Relaxed structures: P-3m1 PtSe2(0001) on I4/mcm Fe2B(101)

7 cells of PtSe2(0001) on 5 of Fe2B(101), with [1-100] along [10-1]; the film is strained by +2.3% and −2.7% in the plane and +0.6% along its normal. The learned potential PET-MAD placed the film on the substrate, for up to three pairs of terminations. DFT then relaxed up to 6 Å on each side of the interface, with the rest of the substrate held and the rest of the film rigid, and the same atoms of each slab alone.

The interface (35 B, 70 Fe, 21 Pt and 42 Se atoms), relaxed in r2SCAN+rVV10:
168
Lattice="5.2391 4.028 0 -10.3618 8.0561 0 0 0 38.4" pbc="T T F"
Fe -2.423 3.475 6.543
Fe 1.745 3.475 6.543
Fe -5.52 7.503 6.543
Fe -1.352 7.503 6.543
Fe -4.449 11.532 6.543
B 1.723 1.325 6.813
B -5.542 5.353 6.813
B -1.374 5.353 6.813
B 2.794 5.353 6.813
B -4.471 9.381 6.813
Fe -0.361 1.857 7.083
Fe -3.458 5.885 7.083
Fe 0.71 5.885 7.083
Fe -6.555 9.913 7.083
Fe -2.387 9.913 7.083
Fe -4.529 3.998 8.168
Fe -0.361 3.998 8.168
Fe 3.807 3.998 8.168
Fe -7.626 8.025 8.168
Fe -3.458 8.025 8.168
B 0.652 0.501 8.438
B -2.445 4.529 8.438
B 1.723 4.529 8.438
B -5.542 8.557 8.438
B -1.374 8.557 8.438
Fe -2.467 2.379 8.707
Fe 1.701 2.379 8.707
Fe -5.564 6.407 8.707
Fe -1.395 6.407 8.707
Fe -4.492 10.435 8.707
Fe -0.398 1.828 9.792
Fe -3.494 5.856 9.792
Fe 0.673 5.856 9.792
Fe -6.591 9.884 9.792
Fe -2.423 9.884 9.792
B -3.516 3.706 10.062
B 0.652 3.706 10.062
B 4.82 3.706 10.062
B -6.613 7.734 10.062
B -2.445 7.734 10.062
Fe -1.432 4.238 10.332
Fe 2.736 4.238 10.332
Fe -8.697 8.266 10.332
Fe -4.529 8.266 10.332
Fe -0.361 8.266 10.332
Fe -2.503 2.35 11.417
Fe 1.665 2.351 11.417
Fe -5.6 6.379 11.417
Fe -1.432 6.378 11.417
Fe -4.529 10.406 11.417
B -0.419 2.882 11.687
B 3.749 2.882 11.687
B -7.684 6.91 11.687
B -3.516 6.91 11.687
B 0.652 6.91 11.687
Fe -0.439 0.719 11.948
Fe 0.633 4.747 11.944
Fe -3.534 4.751 11.945
Fe -6.633 8.777 11.949
Fe -2.464 8.78 11.948
Fe -1.479 4.215 13.04
Fe 2.686 4.215 13.043
Fe -0.404 8.249 13.036
Fe -4.571 8.25 13.046
Fe -8.742 8.248 13.052
B -0.394 6.113 13.248
B -1.466 2.085 13.253
B 2.708 2.086 13.256
B -4.562 6.117 13.255
B -3.489 10.144 13.262
Fe 0.604 2.562 13.598
Fe -6.663 6.612 13.589
Fe -2.494 6.614 13.585
Fe 1.671 6.603 13.587
Fe -5.593 10.623 13.595
Fe -0.559 0.679 14.606
Fe -3.63 4.724 14.607
Fe 0.521 4.707 14.596
Fe -6.748 8.75 14.636
Fe -2.564 8.756 14.635
B -5.706 5.238 14.947
B -1.552 5.237 14.949
B 1.523 1.175 14.986
B 2.586 5.222 14.959
B -4.648 9.25 14.97
Fe -1.528 3.04 15.226
Fe 2.644 3.04 15.239
Fe -8.771 7.072 15.235
Fe -4.584 7.082 15.219
Fe -0.437 7.08 15.207
B 0.505 0.394 16.326
B -2.515 4.481 16.336
B 1.592 4.466 16.336
B -5.626 8.458 16.324
B -1.424 8.491 16.329
Fe 0.566 2.506 16.431
Fe -6.671 6.548 16.37
Fe -2.517 6.565 16.395
Fe 1.608 6.577 16.402
Fe -5.609 10.556 16.408
Fe -0.444 4.904 16.749
Fe -4.593 4.891 16.77
Fe 3.694 4.913 16.76
Fe -7.71 8.898 16.832
Fe -3.527 8.924 16.834
Se -6.814 6.692 18.732
Se -3.054 7.117 18.706
Se -4.535 3.651 18.843
Se -5.353 10.243 18.799
Se 1.254 1.608 18.856
Se -0.772 4.37 19.021
Se 2.939 4.968 19.038
Pt -3.285 9.376 20.014
Pt -4.805 5.888 20.086
Pt -7.004 8.833 20.107
Pt -1.085 6.501 20.228
Pt -2.55 3.062 20.296
Pt 1.191 3.648 20.343
Pt 4.907 4.213 20.301
Se -4.994 8.043 21.348
Se -8.643 7.428 21.433
Se -1.325 8.671 21.402
Se -2.841 5.214 21.507
Se -0.537 2.329 21.64
Se 3.215 2.831 21.566
Se 0.932 5.809 21.617
Se 1.496 1.608 24.114
Se -4.441 3.909 24.114
Se -0.716 4.485 24.114
Se 3.01 5.06 24.114
Se -6.653 6.786 24.114
Se -2.928 7.362 24.114
Se -5.14 10.239 24.114
Pt -0.228 0.283 25.426
Pt -2.44 3.16 25.426
Pt 1.285 3.736 25.426
Pt -4.652 6.038 25.426
Pt -0.927 6.613 25.426
Pt -6.864 8.915 25.426
Pt -3.139 9.49 25.426
Se -0.437 2.411 26.735
Se 3.288 2.986 26.735
Se -2.649 5.288 26.735
Se 1.076 5.863 26.735
Se -8.587 7.59 26.735
Se -4.861 8.165 26.735
Se -1.136 8.74 26.735
Se 1.62 1.695 29.448
Se -4.317 3.996 29.448
Se -0.592 4.572 29.448
Se 3.134 5.147 29.448
Se -6.529 6.873 29.448
Se -2.804 7.449 29.448
Se -5.016 10.326 29.448
Pt -0.099 0.372 30.742
Pt -2.312 3.249 30.742
Pt 1.414 3.825 30.742
Pt -4.524 6.126 30.742
Pt -0.798 6.702 30.742
Pt -6.736 9.003 30.742
Pt -3.01 9.579 30.742
Se -0.306 2.502 32.059
Se 3.419 3.077 32.059
Se -2.518 5.379 32.059
Se 1.207 5.954 32.059
Se -8.456 7.68 32.059
Se -4.731 8.256 32.059
Se -1.005 8.831 32.059

The strained slab of P-3m1 PtSe2(0001) alone (21 Pt and 42 Se atoms), relaxed in r2SCAN+rVV10:
63
Lattice="5.2391 4.028 0 -10.3618 8.0561 0 0 0 26.88" pbc="T T F"
Se 1.212 1.4 6.813
Se -4.726 3.702 6.812
Se -1 4.278 6.813
Se 2.725 4.853 6.814
Se -6.938 6.578 6.814
Se -3.212 7.154 6.813
Se -5.425 10.031 6.813
Pt -2.719 2.955 8.129
Pt 1.006 3.53 8.129
Pt 4.732 4.105 8.129
Pt -4.931 5.831 8.129
Pt -1.206 6.408 8.129
Pt -7.144 8.708 8.129
Pt -3.419 9.284 8.129
Se -0.714 2.208 9.422
Se 3.011 2.784 9.421
Se -2.926 5.086 9.421
Se 0.799 5.661 9.422
Se -8.864 7.387 9.422
Se -5.139 7.962 9.422
Se -1.413 8.539 9.422
Se 1.344 1.508 12.123
Se -4.594 3.809 12.123
Se -0.868 4.385 12.123
Se 2.857 4.96 12.123
Se -6.806 6.686 12.123
Se -3.08 7.262 12.123
Se -5.292 10.139 12.123
Pt -2.593 3.06 13.434
Pt 1.133 3.636 13.434
Pt 4.858 4.211 13.434
Pt -4.805 5.938 13.434
Pt -1.079 6.513 13.434
Pt -7.017 8.815 13.434
Pt -3.292 9.39 13.434
Se -0.59 2.311 14.743
Se 3.136 2.886 14.743
Se -2.802 5.188 14.743
Se 0.924 5.763 14.743
Se -8.74 7.489 14.743
Se -5.014 8.065 14.743
Se -1.288 8.64 14.743
Se 1.468 1.595 17.456
Se -4.47 3.896 17.456
Se -0.744 4.472 17.456
Se 2.981 5.047 17.456
Se -6.682 6.773 17.456
Se -2.957 7.349 17.456
Se -5.169 10.226 17.456
Pt -0.252 0.272 18.751
Pt -2.464 3.149 18.751
Pt 1.261 3.724 18.751
Pt -4.676 6.026 18.751
Pt -0.951 6.602 18.751
Pt -6.888 8.903 18.751
Pt -3.163 9.479 18.751
Se -0.459 2.401 20.068
Se 3.267 2.977 20.068
Se -2.671 5.279 20.068
Se 1.055 5.854 20.068
Se -8.609 7.58 20.068
Se -4.883 8.156 20.068
Se -1.157 8.731 20.068
